Relaxed crystal structures

Cu2GaAlO4 (R-3m), relaxed in r2SCAN:
{"group": "R-3m", "cell": {"a": 2.905, "c": 34.125}, "sites": [["Ga", "3a", 0, 0, 0], ["Al", "3b", 0, 0, 0.5], ["Cu", "6c", 0, 0, 0.2489], ["O", "6c", 0, 0, 0.1944], ["O", "6c", 0, 0, 0.3032]]}

Cu5Ga2Al3O10 (R-3m), relaxed in r2SCAN:
{"group": "R-3m", "cell": {"a": 2.893, "c": 85.207}, "sites": [["Al", "3a", 0, 0, 0], ["Al", "6c", 0, 0, 0.1996], ["Ga", "6c", 0, 0, 0.4002], ["Cu", "6c", 0, 0, 0.1007], ["Cu", "6c", 0, 0, 0.3004], ["Cu", "3b", 0, 0, 0.5], ["O", "6c", 0, 0, 0.079], ["O", "6c", 0, 0, 0.1225], ["O", "6c", 0, 0, 0.2786], ["O", "6c", 0, 0, 0.3222], ["O", "6c", 0, 0, 0.4782]]}

ZnGa2O4 (P4122), relaxed in r2SCAN:
{"group": "P4_122", "cell": {"a": 5.885, "c": 8.287}, "sites": [["Zn", "4a", 0, 0.2404, 0], ["Ga", "4b", 0.5, 0.2431, 0], ["Ga", "4c", 0.256, 0.256, 0.375], ["O", "8d", 0.9905, 0.7381, 0.2475], ["O", "8d", 0.513, 0.2613, 0.239]]}
